Relaxed structures from a DFT study of W substituting for Cu at the (101)[010] symmetric tilt grain boundary in θ-CuAl2

They can include metastable forms and reference structures, such as a clean host or a free molecule. Learned potentials proposed many of the starting structures, and made any amorphous part.

A bicrystal and its third vector (Al112Cu55W), relaxed in r2SCAN:
168
Lattice="9.0021 -3.8423 -0.0003 6.0014 7.6847 0.0004 -0.0002 0.0017 26.5746" pbc="T T T"
Cu 6.035 -1.504 0.001
Al 4.074 0.087 0.002
Al 10.074 0.088 0.002
Al 0.983 0.967 0.001
Al 6.989 0.971 0.001
Cu 3.03 2.34 0.002
Cu 9.034 2.343 0.002
Al 7.067 3.93 0.002
Al 13.075 3.929 0.002
Al 3.987 4.812 0.002
Al 9.988 4.811 0.001
Cu 6.033 6.186 0.002
Al 8.061 -1.402 1.57
Al 5.054 2.438 1.566
Al 11.059 2.437 1.562
Al 8.059 6.284 1.561
Cu 8.967 -3.798 1.962
Cu 5.965 0.044 1.951
Cu 11.962 0.046 1.952
Cu 8.966 3.883 1.957
Al 2.089 1.58 2.363
Al 8.093 1.573 2.363
Al 5.091 5.421 2.363
Al 11.096 5.421 2.361
Al 3.967 0.077 3.491
Al 9.965 0.072 3.496
Al 6.963 3.917 3.486
Al 12.966 3.919 3.499
Cu 8.998 -2.261 3.821
Cu 5.998 1.579 3.807
Cu 11.994 1.584 3.805
Cu 9 5.428 3.8
Al 6.962 -0.761 4.168
Al 3.958 3.08 4.159
Al 9.955 3.078 4.169
Al 6.958 6.92 4.171
Al 5.035 5.425 5.349
Al 2.044 1.591 5.359
Al 8.036 1.581 5.363
Al 11.039 5.433 5.358
Cu 3.001 -0.758 5.68
Cu 9.006 -0.762 5.703
Cu 5.999 3.085 5.68
Cu 11.998 3.087 5.686
Al 8.035 -3.102 6.049
Al 5.041 0.746 6.029
Al 11.048 0.746 6.028
Al 8.035 4.588 6.016
Al 6.955 -0.737 7.219
Al 3.961 3.085 7.221
Al 9.959 3.102 7.218
Al 6.969 6.922 7.199
Cu 3.006 0.757 7.551
Cu 9.019 0.757 7.561
Cu 6.005 4.583 7.557
Cu 11.989 4.597 7.568
Al 3.964 -1.584 7.9
Al 9.965 -1.598 7.925
Al 6.977 2.24 7.89
Al 12.964 2.233 7.871
Al 8.028 -3.116 9.074
Al 11.054 0.738 9.105
Al 5.046 0.768 9.077
Al 8.062 4.585 9.068
Cu 9.027 2.252 9.445
Cu 6.024 6.077 9.417
Cu 6.016 -1.578 9.455
Cu 2.991 2.24 9.458
Al 2.056 -0.112 9.72
Al 8.037 -0.076 9.742
Al 5.052 3.74 9.746
Al 11.068 3.763 9.785
Al 3.927 -1.592 10.917
Al 9.912 -1.589 10.914
Al 12.939 2.225 10.872
Al 6.939 2.267 10.921
Cu 6.021 -0.024 11.306
Cu 3.081 3.795 11.31
Cu 9.046 3.79 11.301
Cu 6.059 7.551 11.27
Al 6.899 -2.424 11.686
Al 10.011 1.431 11.672
Al 4.022 1.464 11.651
Al 6.956 5.167 11.666
W 8.964 -2.412 13.288
Al 11.037 -0.956 13.288
Al 4.832 -0.762 13.289
Al 2.028 -0.13 13.294
Al 7.909 -0.09 13.295
Cu 6.022 1.528 13.289
Cu 11.972 1.486 13.289
Al 8.164 2.755 13.29
Al 14.064 2.769 13.289
Al 4.914 3.743 13.29
Al 10.929 3.736 13.292
Cu 8.962 5.286 13.289
Al 6.899 -2.423 14.891
Al 10.008 1.43 14.907
Al 4.021 1.466 14.927
Al 6.956 5.168 14.913
Cu 6.02 -0.023 15.271
Cu 3.079 3.796 15.266
Cu 9.045 3.791 15.277
Cu 6.057 7.552 15.308
Al 3.926 -1.59 15.661
Al 9.91 -1.586 15.662
Al 12.937 2.227 15.705
Al 6.937 2.268 15.658
Al 8.037 -0.073 16.835
Al 5.05 3.742 16.831
Al 11.067 3.765 16.793
Al 2.055 -0.11 16.856
Cu 6.015 -1.576 17.122
Cu 2.989 2.242 17.119
Cu 9.025 2.254 17.134
Cu 6.022 6.079 17.16
Al 8.028 -3.114 17.503
Al 11.053 0.74 17.472
Al 5.045 0.77 17.5
Al 8.061 4.587 17.51
Al 3.963 -1.581 18.678
Al 9.964 -1.596 18.653
Al 6.975 2.243 18.688
Al 12.963 2.235 18.706
Cu 3.005 0.759 19.026
Cu 9.018 0.759 19.017
Cu 6.003 4.585 19.021
Cu 11.988 4.599 19.009
Al 6.954 -0.735 19.358
Al 3.96 3.087 19.357
Al 9.958 3.105 19.36
Al 6.968 6.925 19.379
Al 8.034 -3.099 20.528
Al 5.04 0.749 20.548
Al 11.047 0.748 20.549
Al 8.033 4.591 20.562
Cu 2.999 -0.755 20.897
Cu 9.005 -0.759 20.875
Cu 5.998 3.087 20.898
Cu 11.997 3.09 20.892
Al 2.043 1.594 21.219
Al 8.035 1.583 21.215
Al 5.034 5.427 21.229
Al 11.038 5.436 21.22
Al 6.961 -0.758 22.41
Al 3.956 3.083 22.42
Al 9.954 3.08 22.408
Al 6.956 6.923 22.407
Cu 8.997 -2.258 22.757
Cu 5.997 1.582 22.771
Cu 11.993 1.587 22.773
Cu 8.999 5.431 22.778
Al 3.966 0.079 23.086
Al 9.964 0.074 23.082
Al 6.961 3.92 23.092
Al 12.965 3.921 23.079
Al 2.088 1.583 24.214
Al 8.092 1.577 24.214
Al 5.09 5.424 24.215
Al 11.095 5.424 24.216
Cu 8.965 -3.795 24.616
Cu 5.964 0.047 24.627
Cu 11.961 0.049 24.626
Cu 8.965 3.886 24.621
Al 8.06 -1.398 25.008
Al 5.054 2.441 25.013
Al 11.058 2.441 25.015
Al 8.059 6.287 25.017

A bicrystal and its third vector (Al28Cu13W), relaxed in r2SCAN:
42
Lattice="3.0007 3.8423 0.0002 -3.0007 3.8423 0.0004 -0.0009 0.0019 27.0331" pbc="T T T"
Al 1.065 3.918 0.001
Al -2.039 4.821 0.002
Cu 0.03 6.174 0.002
Al -0.948 2.429 1.583
Cu 2.964 3.875 1.965
Al -0.905 5.405 2.367
Al 0.961 3.895 3.506
Cu -0.007 1.561 3.832
Al -2.055 3.059 4.181
Al -0.968 5.415 5.385
Cu -0.015 3.067 5.701
Al 2.027 4.567 6.061
Al -2.069 3.069 7.244
Cu -0.015 4.569 7.591
Al 0.941 2.204 7.934
Al 2.015 4.518 9.109
Cu -0.014 6.058 9.521
Al -0.939 3.71 9.745
Al 0.994 2.215 11.079
Cu 0.031 7.619 11.366
Al 1.24 5.499 11.595
W -0.028 1.534 13.519
Al 1.757 3.206 13.519
Al -1.234 3.689 13.518
Al 1.24 5.5 15.442
Cu 0.031 7.619 15.671
Al 0.994 2.215 15.958
Al -0.939 3.71 17.292
Cu -0.014 6.058 17.516
Al 2.015 4.518 17.928
Al 0.941 2.204 19.103
Cu -0.015 4.569 19.446
Al -2.069 3.069 19.793
Al 2.027 4.568 20.976
Cu -0.015 3.068 21.336
Al -0.968 5.416 21.652
Al -2.055 3.06 22.856
Cu -0.007 1.562 23.205
Al 0.961 3.896 23.532
Al -0.905 5.407 24.671
Cu 2.964 3.877 25.073
Al -0.949 2.431 25.454
